Relaxed point defects in AlP (P63mc)

Each is one defect in a periodic cell, named by the atoms that it adds and removes. Nearby atoms may have rearranged, and its site needn't be the most stable one. Unless it was free, the lattice is the bulk crystal's, which may come from another functional.

One P vacancy (Al24P23, charge +3), relaxed in r2SCAN:
47
Lattice="7.7349 0 -6.3514 -3.8675 6.6986 -6.3514 3.8675 6.6986 6.3514" pbc="T T T"
Al 3.874 4.45 -9.473
Al 1.498 7.561 -9.361
P 3.847 4.465 -7.121
P 1.909 7.797 -7.116
P 5.803 7.808 -7.121
Al 3.855 8.926 -6.399
Al 1.914 5.552 -6.32
Al 5.765 5.564 -6.346
Al 7.747 8.933 -6.326
Al 5.813 12.264 -6.346
P 3.871 2.28 -4.003
P -1.954 5.558 -3.998
P 1.947 5.601 -3.955
P 5.761 5.603 -3.98
P 3.874 8.938 -4.027
P 7.728 8.939 -3.96
P 0.038 8.976 -3.98
P 5.825 12.244 -3.981
Al 0.021 4.495 -3.197
Al 1.978 7.831 -3.168
Al 9.647 7.815 -3.206
Al 5.782 7.854 -3.169
Al 3.864 11.13 -3.167
Al 3.856 4.484 -3.124
Al 0.029 11.181 -3.121
Al 7.738 4.989 -3.008
Al -1.481 7.568 -3.009
P 1.979 1.082 -0.807
Al -0.012 2.226 -0.753
P -0.014 4.521 -0.803
P 3.865 4.463 -0.773
P 7.719 4.477 -0.769
P 1.926 7.821 -0.79
P 5.776 7.81 -0.792
P 9.604 7.777 -0.813
P 3.864 11.148 -0.79
P -0.012 11.153 -0.771
Al 3.856 2.256 0.008
Al 1.946 5.593 -0.028
Al 5.772 5.597 0.028
Al 3.856 8.925 0.012
Al 7.698 8.934 -0.029
Al 1.929 12.248 -0.026
P 1.984 5.574 2.349
P 5.816 5.577 2.393
P 3.874 8.938 2.428
Al 5.826 7.801 3.151

One P vacancy (Al24P23, charge -3), loosely relaxed in r2SCAN:
47
Lattice="7.7349 0 -6.3514 -3.8675 6.6986 -6.3514 3.8675 6.6986 6.3514" pbc="T T T"
Al 3.863 4.508 -9.558
Al 5.46 7.791 -9.513
P 3.856 4.466 -7.158
P 1.976 7.865 -7.235
P 5.794 7.792 -7.099
Al -1.94 5.593 -6.356
Al 1.947 5.663 -6.374
Al 0.015 8.88 -6.359
Al 3.871 2.23 -6.334
Al 5.802 5.568 -6.32
Al 3.844 8.925 -6.297
Al 7.704 8.92 -6.343
Al 5.786 12.297 -6.312
Al 7.582 2.113 -6.118
P 4.06 2.216 -3.977
P -1.891 5.538 -3.975
P 1.926 5.584 -3.968
P -0.15 8.886 -3.953
P 7.722 8.951 -3.975
P 5.907 12.499 -3.961
P 5.778 5.63 -3.943
P 3.832 9.01 -3.908
Al 6.766 1.674 -3.589
Al 2.047 1.154 -3.182
Al -0.005 4.41 -3.166
Al 3.878 4.438 -3.208
Al 9.622 7.719 -3.236
Al 1.85 7.833 -3.173
Al 5.769 7.844 -3.177
Al 3.963 11.292 -3.205
Al 7.534 4.172 -3.137
P 9.605 7.772 -0.9
P 1.882 1.13 -0.788
P -0.048 4.369 -0.778
P 3.847 4.447 -0.794
P 1.902 7.779 -0.777
P 5.781 7.815 -0.791
P -0.017 11.157 -0.806
P 3.877 11.184 -0.807
P 7.726 4.469 -0.731
Al 1.874 5.505 0.007
Al 5.788 5.572 0.017
Al 3.852 8.934 -0.011
P 1.802 5.442 2.385
P 5.788 5.593 2.402
P 3.893 8.868 2.364
Al 3.817 4.438 3.158

One P vacancy (Al24P23, charge +1), loosely relaxed in r2SCAN:
47
Lattice="7.7349 0 -6.3514 -3.8675 6.6986 -6.3514 3.8675 6.6986 6.3514" pbc="T T T"
P 3.844 4.45 -7.157
P 1.952 7.823 -7.169
P 5.769 7.832 -7.168
Al 7.723 2.224 -6.353
Al 1.924 5.58 -6.365
Al 5.765 5.58 -6.385
Al 5.805 12.257 -6.375
Al 3.856 8.935 -6.323
P 3.901 2.249 -3.964
P -1.953 5.586 -3.96
P 1.919 5.6 -3.978
P 5.797 5.573 -4.007
P 7.737 8.91 -3.979
P -0.017 8.955 -4
P 3.863 8.952 -3.958
P 5.826 12.298 -3.998
Al 1.943 1.118 -3.155
Al 5.836 1.128 -3.199
Al 0.006 4.46 -3.158
Al 3.855 4.488 -3.188
Al 7.732 4.497 -3.185
Al -1.931 7.817 -3.186
Al 1.914 7.822 -3.166
Al 5.805 7.814 -3.17
Al 9.674 7.809 -3.161
Al 7.725 11.14 -3.181
Al 0.031 11.17 -3.176
Al 3.878 11.185 -3.163
P 1.933 1.108 -0.755
P 7.723 4.447 -0.819
P -0.006 4.461 -0.752
P 3.859 4.476 -0.814
P 1.921 7.812 -0.794
P 5.79 7.809 -0.797
P 9.653 7.811 -0.758
P 0.005 11.156 -0.803
P 3.861 11.16 -0.79
Al 3.875 2.251 -0.03
Al 1.94 5.587 -0.001
Al 5.788 5.582 -0.013
Al -0.007 8.928 -0.012
Al 3.859 8.925 0.001
Al 7.708 8.929 0.009
Al 1.933 12.26 0.011
P 1.954 5.559 2.379
P 5.82 5.593 2.37
P 3.883 8.924 2.386

One P vacancy (Al24P23, charge -1), relaxed in r2SCAN:
47
Lattice="7.7349 0 -6.3514 -3.8675 6.6986 -6.3514 3.8675 6.6986 6.3514" pbc="T T T"
P 5.735 7.826 -7.353
P 3.854 4.453 -7.175
P 1.986 7.83 -7.14
Al 1.931 5.585 -6.361
Al 5.792 5.595 -6.418
Al 7.672 8.902 -6.418
Al 3.914 2.234 -6.346
Al 3.896 8.934 -6.316
Al 5.804 12.311 -6.303
P 3.885 2.291 -3.978
P -1.905 5.526 -3.988
P 1.869 5.607 -3.966
P 5.744 5.646 -4.021
P -0.014 8.948 -4.014
P 7.722 8.932 -3.998
P 3.883 9.005 -3.939
P 5.872 12.537 -3.93
Al -2.134 7.873 -3.598
Al 3.821 4.528 -3.214
Al 1.912 7.845 -3.173
Al 5.8 7.836 -3.163
Al 7.71 11.2 -3.217
Al 3.932 11.276 -3.192
Al 6.047 1.615 -3.149
Al 7.416 4.174 -3.107
Al -0.004 4.391 -3.099
Al 9.637 7.737 -3.138
P 2.037 1.046 -0.853
P 3.854 4.481 -0.816
P 1.912 7.783 -0.785
P 5.831 7.802 -0.783
P 3.897 11.124 -0.814
P -0.015 11.16 -0.792
P 0.003 4.327 -0.681
P 7.733 4.474 -0.737
P 9.765 7.84 -0.721
Al 3.918 2.237 -0.038
Al 5.791 5.568 0.013
Al 3.873 8.896 -0.002
Al 1.969 12.218 -0.018
Al 1.898 5.541 0.051
Al 0.228 2.034 0.308
P 1.772 5.44 2.442
P 5.782 5.579 2.386
P 3.861 8.868 2.383
Al 5.841 7.811 3.143
Al 3.81 4.464 3.172

One P vacancy (Al24P23, charge -2, atomic moments summing to 0.3 μB), loosely relaxed in r2SCAN:
47
Lattice="7.7349 0 -6.3514 -3.8675 6.6986 -6.3514 3.8675 6.6986 6.3514" pbc="T T T"
Al 5.485 7.796 -9.686
P 3.856 4.458 -7.165
P 5.767 7.808 -7.209
P 1.998 7.859 -7.234
Al 1.945 5.637 -6.384
Al 5.796 5.583 -6.365
Al 0.037 8.903 -6.39
Al 7.69 8.911 -6.375
Al 3.889 2.232 -6.332
Al 3.868 8.937 -6.304
Al 5.797 12.297 -6.303
Al 7.723 2.075 -6.081
P 4.033 2.238 -3.967
P -1.899 5.516 -3.984
P 1.902 5.593 -3.976
P 5.754 5.653 -3.981
P -0.122 8.899 -3.993
P 7.726 8.933 -3.986
P 3.841 9.009 -3.922
P 5.898 12.51 -3.944
Al 6.485 1.664 -3.371
Al 2.034 1.135 -3.189
Al 3.858 4.476 -3.214
Al 9.637 7.723 -3.192
Al 1.859 7.836 -3.173
Al 5.777 7.85 -3.171
Al 7.72 11.19 -3.212
Al 3.948 11.286 -3.203
Al 7.466 4.202 -3.114
Al -0.002 4.399 -3.135
P 1.939 1.102 -0.804
P 3.851 4.463 -0.806
P 1.906 7.782 -0.779
P 5.805 7.814 -0.787
P 9.667 7.796 -0.823
P -0.014 11.157 -0.803
P 3.888 11.162 -0.813
P -0.025 4.352 -0.732
P 7.73 4.481 -0.724
Al 1.887 5.521 0.029
Al 5.788 5.576 0.018
Al 3.864 8.921 -0.008
Al 1.947 12.26 -0.015
P 1.787 5.439 2.414
P 5.783 5.587 2.398
P 3.894 8.866 2.373
Al 3.81 4.439 3.161

One P vacancy (Al24P23, charge -4, atomic moments summing to 0.3 μB), loosely relaxed in r2SCAN:
47
Lattice="7.7349 0 -6.3514 -3.8675 6.6986 -6.3514 3.8675 6.6986 6.3514" pbc="T T T"
Al 3.875 4.524 -9.563
Al 5.33 7.992 -9.649
P 3.861 4.469 -7.159
P 1.945 7.844 -7.204
P 5.779 7.801 -7.159
Al 1.938 5.646 -6.365
Al 7.686 8.913 -6.353
Al 3.89 2.225 -6.335
Al -1.951 5.607 -6.339
Al 5.814 5.591 -6.328
Al 0.002 8.88 -6.345
Al 3.848 8.92 -6.324
Al 7.667 2.177 -5.903
P 3.998 2.21 -3.969
P -1.907 5.622 -3.965
P 1.942 5.58 -3.966
P -0.115 8.901 -3.953
P 7.743 8.957 -3.971
P 5.858 12.43 -3.959
P 5.842 5.577 -3.946
P 3.855 8.964 -3.927
Al 6.541 1.557 -3.48
Al 7.648 3.972 -3.279
Al 2.011 1.153 -3.166
Al 3.905 4.442 -3.212
Al -0.023 4.457 -3.159
Al 9.649 7.75 -3.187
Al 1.872 7.833 -3.19
Al 5.799 7.803 -3.192
Al 3.938 11.241 -3.203
P 1.871 1.142 -0.779
P -0.037 4.383 -0.774
P 3.854 4.45 -0.802
P 7.732 4.448 -0.8
P 1.905 7.789 -0.789
P 5.793 7.81 -0.794
P 9.673 7.807 -0.833
P -0.018 11.16 -0.806
P 3.863 11.175 -0.8
Al 1.884 5.523 0.011
Al 5.815 5.552 -0.005
Al 9.633 5.594 0.023
Al 3.852 8.927 -0.004
P 1.84 5.493 2.387
P 5.796 5.592 2.39
P 3.878 8.908 2.372
Al 3.828 4.447 3.146

One Al vacancy (Al23P24, charge -3), loosely relaxed in r2SCAN:
47
Lattice="7.7349 0 -6.3514 -3.8675 6.6986 -6.3514 3.8675 6.6986 6.3514" pbc="T T T"
Al 3.883 4.489 -9.539
Al 5.742 7.855 -9.519
P 3.868 4.452 -7.151
P 1.922 7.804 -7.126
P 5.794 7.805 -7.123
Al 5.88 5.536 -6.394
Al 1.933 5.568 -6.361
Al -1.931 5.67 -6.393
Al 3.857 8.924 -6.362
Al 7.725 8.94 -6.36
P 3.888 2.229 -3.984
P 7.748 2.24 -4.001
P -1.916 5.602 -3.986
P 1.946 5.59 -3.977
P 5.825 5.581 -3.981
P 0 8.93 -3.979
P 3.88 8.937 -3.97
P 7.746 8.944 -3.975
P 5.809 12.3 -3.981
Al 5.878 1.164 -3.172
Al 7.752 4.395 -3.169
Al 3.887 4.461 -3.188
Al 1.932 7.825 -3.177
Al 5.817 7.806 -3.177
Al 3.885 11.18 -3.176
Al 1.962 1.13 -3.098
Al -0.001 4.486 -3.101
Al 9.671 7.804 -3.104
P 1.839 1.16 -0.78
P -0.005 4.364 -0.783
P 3.847 4.452 -0.799
P 7.721 4.462 -0.773
P 1.927 7.817 -0.796
P 5.779 7.812 -0.797
P 9.723 7.85 -0.786
P 3.855 11.147 -0.796
P -0.011 11.175 -0.799
Al 3.784 2.169 -0.041
Al 1.842 5.542 -0.04
Al 5.779 5.572 -0.007
Al 9.644 5.665 -0.042
Al 3.855 8.924 0.025
Al 7.791 8.87 -0.041
P 1.933 5.587 2.366
P 5.811 5.594 2.378
P 3.877 8.94 2.386
Al 3.866 4.47 3.164

One Al vacancy (Al23P24, charge -2, atomic moments summing to 0.5 μB), loosely relaxed in r2SCAN:
47
Lattice="7.7349 0 -6.3514 -3.8675 6.6986 -6.3514 3.8675 6.6986 6.3514" pbc="T T T"
Al 3.893 4.487 -9.533
Al 2.011 7.868 -9.497
Al 5.721 7.851 -9.531
P 3.872 4.489 -7.149
P 1.888 7.834 -7.11
P 5.785 7.821 -7.133
Al -1.923 5.643 -6.384
Al 1.927 5.589 -6.352
Al 5.879 5.564 -6.386
Al 3.923 2.256 -6.335
Al 3.855 8.94 -6.346
Al 5.835 12.279 -6.333
P 3.89 2.231 -3.955
P 7.724 2.241 -4.039
P -1.915 5.6 -3.986
P 1.942 5.588 -3.973
P 5.82 5.585 -3.976
P -0.019 8.924 -3.974
P 3.879 8.937 -3.959
P 7.752 8.942 -3.972
P 5.812 12.302 -3.948
Al 7.739 4.395 -3.184
Al 3.883 4.472 -3.18
Al 1.926 7.821 -3.181
Al 5.823 7.806 -3.178
Al 3.878 11.177 -3.174
Al 1.951 1.114 -3.121
Al -0.002 4.498 -3.094
P 1.794 1.132 -0.799
P -0.024 4.353 -0.771
P 3.845 4.457 -0.796
P 7.737 4.482 -0.783
P 1.941 7.8 -0.799
P 5.833 7.812 -0.795
P 9.662 7.774 -0.837
P 0.017 11.148 -0.804
P 3.867 11.154 -0.799
Al 3.741 2.194 -0.021
Al 1.844 5.534 -0.039
Al 5.788 5.572 -0.004
Al 0.002 8.921 -0.011
Al 3.882 8.924 -0.002
P 1.932 5.578 2.369
P 5.807 5.585 2.372
P 3.904 8.96 2.36
Al 3.866 4.46 3.158
Al 1.98 7.818 3.15

One interstitial P atom (Al24P25, charge +1), loosely relaxed in r2SCAN:
49
Lattice="7.7349 0 -6.3514 -3.8675 6.6986 -6.3514 3.8675 6.6986 6.3514" pbc="T T T"
Al 3.88 4.449 -9.474
P 1.973 7.815 -7.217
P 3.88 4.436 -7.117
P 5.827 7.762 -7.113
Al 1.957 5.594 -6.366
Al 3.907 8.915 -6.383
Al 5.81 5.515 -6.299
Al 0.055 8.899 -6.343
Al 7.754 8.879 -6.295
Al 5.827 12.197 -6.29
P 6.322 2.366 -4.831
P 8.415 2.58 -4.258
P -1.941 5.557 -3.967
P 1.985 5.629 -3.997
P 0.08 8.909 -3.959
P 3.899 8.901 -3.996
P 3.598 2.232 -3.928
P 5.821 5.547 -3.93
P 7.725 8.918 -3.894
P 5.778 12.171 -3.935
Al 5.436 0.944 -3.19
Al 0.057 4.559 -3.211
Al 7.855 4.622 -3.173
Al 3.848 4.455 -3.135
Al -1.798 7.736 -3.125
Al 1.997 7.821 -3.146
Al 5.79 7.787 -3.14
Al 9.692 7.946 -3.063
Al 0.03 11.131 -3.143
Al 3.856 11.087 -3.137
P 0.071 4.612 -0.853
P 2.058 0.994 -0.845
P 3.856 4.437 -0.759
P 7.76 4.455 -0.812
P 1.971 7.84 -0.767
P 5.779 7.763 -0.767
P 0.006 11.102 -0.764
P 3.889 11.142 -0.763
P 9.756 7.833 -0.508
Al 0.361 2.409 -0.248
Al 5.807 5.528 0.012
Al 1.929 12.203 0.027
Al 1.996 5.646 0.073
Al 3.881 8.927 0.054
Al 7.646 8.928 0.058
P 5.818 5.521 2.385
P 3.839 9.001 2.446
P 2.05 5.743 2.478
Al 5.664 7.727 3.172

One interstitial P atom (Al24P25, charge +3), loosely relaxed in r2SCAN:
49
Lattice="7.7349 0 -6.3514 -3.8675 6.6986 -6.3514 3.8675 6.6986 6.3514" pbc="T T T"
P 3.842 6.678 -11.2
P 3.861 4.46 -7.118
P 1.923 7.805 -7.119
P 5.797 7.816 -7.129
Al 1.932 5.577 -6.361
Al 5.784 5.59 -6.36
Al 3.862 8.911 -6.36
P 7.753 2.163 -4.02
P 3.844 2.272 -3.983
P -2 5.64 -4.011
P 1.924 5.614 -3.994
P 5.79 5.583 -3.994
P 3.916 8.92 -3.995
P 7.752 8.89 -3.989
P 0.071 8.968 -3.979
P 5.902 12.335 -4.007
Al 1.944 1.139 -3.171
Al 3.855 4.49 -3.165
Al 1.969 7.827 -3.162
Al 5.826 7.804 -3.157
Al 5.702 1.207 -3.091
Al 0.116 4.41 -3.142
Al 7.719 4.576 -3.148
Al -1.8 7.895 -3.103
Al 7.758 11.029 -3.087
Al 3.741 11.076 -3.132
P 1.941 1.129 -0.788
P 7.674 4.427 -0.809
P -0.018 4.508 -0.806
P 3.846 4.47 -0.802
P 1.939 7.813 -0.8
P 5.803 7.801 -0.797
P 9.644 7.805 -0.791
P -0.004 11.144 -0.792
P 3.899 11.129 -0.801
Al -0.012 2.276 -0.115
Al 9.611 5.538 -0.129
Al 1.974 12.261 -0.111
Al 3.867 2.26 -0.001
Al 1.937 5.593 -0.016
Al 5.764 5.584 -0.012
Al 0.017 8.909 -0.005
Al 3.874 8.893 -0.008
Al 7.71 8.918 0.003
P 1.941 5.553 2.366
P 5.824 5.617 2.368
P 3.864 8.931 2.373
Al 3.891 4.487 3.17
Al 1.942 7.792 3.17

One interstitial P atom (Al24P25, charge -1), loosely relaxed in r2SCAN:
49
Lattice="7.7349 0 -6.3514 -3.8675 6.6986 -6.3514 3.8675 6.6986 6.3514" pbc="T T T"
P 4.636 6.004 -10.548
Al 1.973 7.797 -9.503
P 5.755 7.794 -7.177
P 3.79 4.422 -7.097
P 1.884 7.771 -7.119
Al 5.75 5.571 -6.386
Al 3.819 8.913 -6.368
Al 7.677 8.931 -6.372
Al 7.713 2.207 -6.269
Al 1.834 5.537 -6.304
Al -2.008 5.628 -6.3
Al -0.032 8.925 -6.317
Al 5.769 12.25 -6.31
P -0.865 5.999 -4.206
P 5.818 5.647 -4
P 3.821 8.937 -3.986
P 7.701 8.914 -3.975
P 0.008 9.074 -3.957
P 3.9 2.244 -3.941
P 7.706 2.38 -3.911
P 2.086 5.568 -3.937
P 5.58 12.26 -3.94
Al 1.948 1.162 -3.16
Al 3.976 4.465 -3.153
Al 7.705 4.574 -3.157
Al 1.88 7.819 -3.189
Al 5.756 7.845 -3.172
Al -1.94 7.878 -3.199
Al 3.707 11.143 -3.163
Al 0.22 4.373 -3.08
Al 9.657 7.849 -3.138
Al 7.438 11.057 -3.088
P 1.899 1.149 -0.802
P 3.844 4.464 -0.781
P 7.684 4.47 -0.782
P 1.876 7.801 -0.801
P 5.754 7.815 -0.788
P 9.644 7.798 -0.756
P 3.765 11.136 -0.806
P -0.051 11.155 -0.816
P -0.032 4.433 -0.746
Al 1.897 5.58 0.01
Al 5.758 5.585 0.022
Al 3.808 8.928 -0.006
Al 7.702 8.901 0.042
P 1.905 5.645 2.388
P 5.732 5.652 2.39
P 3.869 8.916 2.378
Al 3.829 4.553 3.18

One interstitial P atom (Al24P25, charge -3), relaxed in r2SCAN:
49
Lattice="7.7349 0 -6.3514 -3.8675 6.6986 -6.3514 3.8675 6.6986 6.3514" pbc="T T T"
P 3.848 6.684 -11.097
Al 3.863 4.689 -9.7
Al 2.134 7.708 -9.7
Al 5.621 7.707 -9.7
P 3.864 4.488 -7.241
P 1.958 7.785 -7.243
P 5.765 7.792 -7.237
Al 1.906 5.544 -6.428
Al 5.832 5.567 -6.423
Al 0.029 8.893 -6.414
Al 7.683 8.916 -6.413
Al 3.85 8.953 -6.424
Al 7.763 2.096 -6.145
Al -2.072 5.622 -6.138
Al 5.887 12.362 -6.128
P 3.975 2.197 -4.031
P 2.063 5.522 -4.023
P 5.832 5.703 -4.016
P -0.072 8.879 -4.027
P 3.761 8.873 -4.017
P 7.733 9.041 -4.028
P 7.766 2.65 -3.825
P -1.567 5.394 -3.817
P 5.427 12.074 -3.807
Al 3.992 4.442 -3.228
Al 1.867 7.742 -3.227
Al 5.78 7.922 -3.227
Al 0.28 4.329 -3.077
Al 7.768 4.778 -3.079
Al 3.589 11.01 -3.067
P 1.973 1.095 -0.841
P 3.89 4.459 -0.834
P 1.908 7.786 -0.832
P 5.779 7.834 -0.83
P 9.657 7.851 -0.84
P -0.046 11.133 -0.836
P 0.059 4.366 -0.725
P 7.781 4.561 -0.725
P 3.736 11.149 -0.713
Al 7.744 8.966 -0.065
Al 1.933 5.563 0.002
Al 5.807 5.586 0.001
Al 3.841 8.929 0.007
P 5.682 5.535 2.37
P 1.967 5.73 2.368
P 3.981 8.876 2.376
Al 3.771 4.425 3.159
Al 5.905 7.756 3.156
Al 1.954 7.945 3.159

One interstitial P atom (Al24P25, charge +2, atomic moments summing to 0.5 μB), loosely relaxed in r2SCAN:
49
Lattice="7.7349 0 -6.3514 -3.8675 6.6986 -6.3514 3.8675 6.6986 6.3514" pbc="T T T"
P 3.837 6.682 -10.925
P 3.859 4.462 -7.126
P 1.927 7.806 -7.128
P 5.794 7.812 -7.139
Al 1.917 5.571 -6.369
Al 5.799 5.581 -6.368
Al 3.863 8.928 -6.368
P 3.853 2.266 -3.997
P 7.751 2.253 -3.999
P -1.912 5.588 -3.989
P 1.933 5.603 -3.998
P 5.801 5.598 -3.998
P 3.895 8.92 -3.998
P 7.752 8.9 -4.003
P 0.061 8.962 -3.994
P 5.806 12.282 -3.991
Al 1.952 1.127 -3.177
Al 0.107 4.405 -3.151
Al 3.87 4.488 -3.182
Al 7.728 4.585 -3.152
Al 1.964 7.819 -3.176
Al 5.819 7.819 -3.175
Al 5.717 1.196 -3.105
Al -1.815 7.883 -3.12
Al 7.762 11.047 -3.102
Al 3.749 11.092 -3.141
P 1.942 1.123 -0.803
P -0.009 4.475 -0.807
P 3.855 4.467 -0.815
P 7.703 4.452 -0.808
P 1.936 7.806 -0.809
P 5.794 7.806 -0.811
P 9.643 7.813 -0.817
P -0.009 11.141 -0.815
P 3.865 11.142 -0.799
Al -0.011 2.235 -0.08
Al 9.649 5.568 -0.091
Al 1.929 12.273 -0.071
Al 3.863 2.251 -0.016
Al 1.933 5.581 -0.022
Al 5.777 5.582 -0.021
Al 0.01 8.915 -0.025
Al 3.867 8.908 -0.013
Al 7.715 8.916 -0.018
P 1.948 5.568 2.357
P 5.806 5.607 2.359
P 3.883 8.923 2.365
Al 3.884 4.481 3.164
Al 1.948 7.806 3.159

One interstitial P atom (Al24P25, charge -2, atomic moments summing to 0.5 μB), loosely relaxed in r2SCAN:
49
Lattice="7.7349 0 -6.3514 -3.8675 6.6986 -6.3514 3.8675 6.6986 6.3514" pbc="T T T"
P 3.937 6.758 -11.001
Al 5.674 7.735 -9.671
Al 3.847 4.641 -9.632
Al 2.078 7.71 -9.638
P 3.867 4.486 -7.213
P 1.958 7.791 -7.218
P 5.775 7.808 -7.232
Al 3.882 2.259 -6.398
Al 1.91 5.549 -6.415
Al 5.824 5.585 -6.42
Al 0.032 8.912 -6.399
Al 7.697 8.925 -6.394
Al 3.859 8.957 -6.417
Al 7.778 2.17 -6.229
Al -2.001 5.619 -6.212
Al 5.897 12.368 -6.16
P 3.958 2.204 -4.017
P 2.008 5.519 -4.018
P 5.795 5.702 -4.02
P -0.053 8.897 -4.013
P 3.777 8.861 -4.019
P 7.736 9.018 -4.008
P 7.738 2.595 -3.879
P -1.63 5.395 -3.862
P 5.468 12.089 -3.842
Al 3.951 4.449 -3.223
Al 1.874 7.742 -3.217
Al 5.783 7.909 -3.21
Al 0.22 4.292 -3.122
Al 7.707 4.74 -3.099
Al 3.612 11.009 -3.104
P 1.979 1.111 -0.839
P 0.044 4.41 -0.77
P 3.884 4.463 -0.832
P 1.91 7.794 -0.826
P 5.794 7.829 -0.821
P 9.677 7.849 -0.82
P -0.023 11.155 -0.81
P 7.782 4.55 -0.745
P 3.775 11.138 -0.747
Al 1.934 5.57 -0.004
Al 5.807 5.582 -0.004
Al 3.851 8.917 -0.002
P 5.692 5.541 2.369
P 1.934 5.678 2.371
P 3.963 8.837 2.365
Al 3.778 4.44 3.174
Al 5.898 7.758 3.156
Al 1.945 7.897 3.167

One interstitial Al atom (Al25P24, charge +3), relaxed in r2SCAN:
49
Lattice="7.7349 0 -6.3514 -3.8675 6.6986 -6.3514 3.8675 6.6986 6.3514" pbc="T T T"
Al 3.894 6.726 -11.568
Al 3.911 4.393 -9.461
P 3.906 4.45 -7.121
P 1.915 7.803 -7.121
P 5.814 7.851 -7.12
Al 3.863 2.22 -6.297
Al 1.993 5.586 -6.342
Al 5.79 5.625 -6.34
Al 3.857 8.897 -6.341
Al 0.003 8.953 -6.303
P 7.758 2.179 -4.017
P -1.968 5.646 -4.021
P 1.967 5.627 -3.983
P 5.807 5.589 -3.979
P 3.924 8.938 -3.981
P 5.915 12.337 -4.02
P 3.857 2.261 -3.929
P 7.775 8.91 -3.934
P 0.063 8.973 -3.937
Al 1.933 1.129 -3.161
Al 0.083 4.484 -3.215
Al 3.877 4.493 -3.15
Al 7.744 4.531 -3.209
Al 1.986 7.844 -3.154
Al 5.834 7.812 -3.153
Al 3.873 11.143 -3.217
Al 5.751 1.175 -3.108
Al -1.829 7.883 -3.109
P 0.001 4.596 -0.851
P 3.993 11.123 -0.852
P 7.647 4.4 -0.846
P 3.844 4.462 -0.783
P 5.836 7.794 -0.785
P 1.962 7.852 -0.786
P 1.896 1.102 -0.733
P 9.711 7.793 -0.737
P 0.018 11.202 -0.747
Al -0.004 2.423 -0.112
Al 9.54 5.487 -0.11
Al 2.099 12.194 -0.114
Al 1.964 5.632 0.004
Al 5.766 5.58 0.004
Al 0.034 8.928 0.048
Al 3.913 8.902 0.004
P 1.965 5.583 2.387
P 5.848 5.61 2.386
P 3.886 8.959 2.387
Al 3.91 4.506 3.182
Al 1.984 7.809 3.187

One interstitial Al atom (Al25P24, charge +2, atomic moments summing to 0.4 μB), loosely relaxed in r2SCAN:
49
Lattice="7.7349 0 -6.3514 -3.8675 6.6986 -6.3514 3.8675 6.6986 6.3514" pbc="T T T"
Al 3.89 6.718 -11.518
Al 3.907 4.406 -9.474
P 3.897 4.462 -7.128
P 1.928 7.804 -7.126
P 5.81 7.842 -7.132
Al 3.87 2.229 -6.323
Al 1.974 5.583 -6.345
Al 5.797 5.617 -6.347
Al 0.011 8.95 -6.326
Al 3.862 8.91 -6.346
P 7.761 2.219 -4.004
P 3.874 2.265 -3.952
P -1.93 5.622 -4.003
P 1.969 5.62 -3.981
P 5.812 5.599 -3.981
P 3.919 8.937 -3.982
P 7.77 8.92 -3.956
P 0.066 8.966 -3.955
P 5.869 12.313 -4.001
Al 1.955 1.135 -3.161
Al 0.077 4.481 -3.197
Al 3.885 4.494 -3.155
Al 7.741 4.524 -3.194
Al 1.987 7.839 -3.158
Al 5.835 7.819 -3.156
Al 3.872 11.145 -3.194
Al 5.764 1.169 -3.119
Al -1.833 7.878 -3.126
P 1.925 1.117 -0.757
P 7.658 4.417 -0.832
P 3.854 4.471 -0.783
P 0.006 4.573 -0.834
P 1.959 7.839 -0.785
P 5.828 7.801 -0.784
P 9.692 7.807 -0.76
P 3.964 11.122 -0.83
P 0.011 11.179 -0.767
Al 0.004 2.385 -0.1
Al 9.564 5.509 -0.095
Al 2.063 12.215 -0.101
Al 1.958 5.618 0.01
Al 5.776 5.584 0.012
Al 0.028 8.928 0.023
Al 3.903 8.907 0.013
P 1.963 5.587 2.391
P 5.839 5.607 2.393
P 3.894 8.952 2.395
Al 3.905 4.493 3.185
Al 1.972 7.818 3.186
